Relaxed crystal structures

TcMnP2 (Pmn21), relaxed in r2SCAN:
{"group": "Pmn2_1", "cell": {"a": 3.207, "b": 5.444, "c": 6.076}, "sites": [["Tc", "2a", 0, 0.2463, 0], ["Mn", "2a", 0, 0.7429, 0.1053], ["P", "2a", 0, 0.0621, 0.374], ["P", "2a", 0, 0.5615, 0.7392]]}

Mn2P2O7 (C2/m), relaxed in r2SCAN:
{"group": "C2/m", "cell": {"a": 6.636, "b": 8.57, "c": 4.544, "beta": 102.79}, "sites": [["Mn", "4h", 0, 0.3085, 0.5], ["P", "4i", 0.2167, 0, 0.9086], ["O", "2a", 0, 0, 0], ["O", "4i", 0.3741, 0, 0.2084], ["O", "8j", 0.2258, 0.1477, 0.7249]]}

KMn2RhO6 (P63/mcm), relaxed in r2SCAN:
{"group": "P6_3/mcm", "cell": {"a": 5.023, "c": 12.786}, "sites": [["K", "2a", 0, 0, 0.25], ["Rh", "2b", 0, 0, 0], ["Mn", "4d", "1/3", "2/3", 0], ["O", "12k", 0.3518, 0, 0.0781]]}

KCoMn2O6 (P63/mcm), relaxed in r2SCAN:
{"group": "P6_3/mcm", "cell": {"a": 4.888, "c": 12.827}, "sites": [["K", "2a", 0, 0, 0.25], ["Co", "2b", 0, 0, 0], ["Mn", "4d", "1/3", "2/3", 0], ["O", "12k", 0.3349, 0, 0.0765]]}

TlMn3O6 (Cmcm), relaxed in r2SCAN:
{"group": "Cmcm", "cell": {"a": 8.539, "b": 5.067, "c": 13.343}, "sites": [["Tl", "4c", 0, 0.678, 0.25], ["Mn", "4a", 0, 0, 0], ["Mn", "8e", 0.3343, 0, 0], ["O", "8f", 0, 0.3609, 0.0763], ["O", "16h", 0.1693, 0.8291, 0.0721]]}

NaMnF4 (P2/c), relaxed in r2SCAN:
{"group": "P2/c", "cell": {"a": 4.926, "b": 5.71, "c": 5.455, "beta": 95.98}, "sites": [["Mn", "2e", 0, 0.1507, 0.25], ["Na", "2f", 0.5, 0.667, 0.25], ["F", "4g", 0.2121, 0.0842, 0.9182], ["F", "4g", 0.237, 0.3701, 0.3854]]}

LiMnF4 (P2/c), relaxed in r2SCAN:
{"group": "P2/c", "cell": {"a": 4.505, "b": 5.424, "c": 5.246, "beta": 94.13}, "sites": [["Mn", "2e", 0, 0.157, 0.25], ["Li", "2f", 0.5, 0.6475, 0.25], ["F", "4g", 0.232, 0.0968, 0.9044], ["F", "4g", 0.2541, 0.384, 0.4017]]}

NaMnF4 (C2/m), relaxed in r2SCAN:
{"group": "C2/m", "cell": {"a": 7.117, "b": 6.724, "c": 3.238, "beta": 93.81}, "sites": [["Na", "2a", 0, 0, 0], ["Mn", "2d", 0, 0.5, 0.5], ["F", "4h", 0, 0.2295, 0.5], ["F", "4i", 0.3222, 0, 0.0464]]}
